Relaxed structures: KVF2Cl2

In KVF2Cl2, a fraction x of the F atoms was replaced by H. Every composition used one cell of 12 atoms with 4 of these sites, and the atoms and the lattice relaxed.

KVF2Cl2 (P4/mmm), spin-polarized, relaxed in PBEsol (Quantum ESPRESSO):
{"group": "P4/mmm", "cell": {"a": 3.843, "c": 8.023}, "sites": [["Cl", "2h", 0.5, 0.5, 0.2056], ["F", "2e", 0, 0.5, 0.5], ["K", "1a", 0, 0, 0], ["V", "1d", 0.5, 0.5, 0.5]]}

KVHFCl2 (Pmmm), spin-polarized, relaxed in PBEsol (Quantum ESPRESSO):
{"group": "Pmmm", "cell": {"a": 3.647, "b": 3.808, "c": 8.061}, "sites": [["Cl", "2t", 0.5, 0.5, 0.2094], ["F", "1d", 0.5, 0, 0.5], ["H", "1g", 0, 0.5, 0.5], ["K", "1a", 0, 0, 0], ["V", "1h", 0.5, 0.5, 0.5]]}

KVH2Cl2 (P4/mmm), spin-polarized, relaxed in PBEsol (Quantum ESPRESSO):
{"group": "P4/mmm", "cell": {"a": 3.619, "c": 8.065}, "sites": [["Cl", "2h", 0.5, 0.5, 0.215], ["H", "2e", 0, 0.5, 0.5], ["K", "1a", 0, 0, 0], ["V", "1d", 0.5, 0.5, 0.5]]}
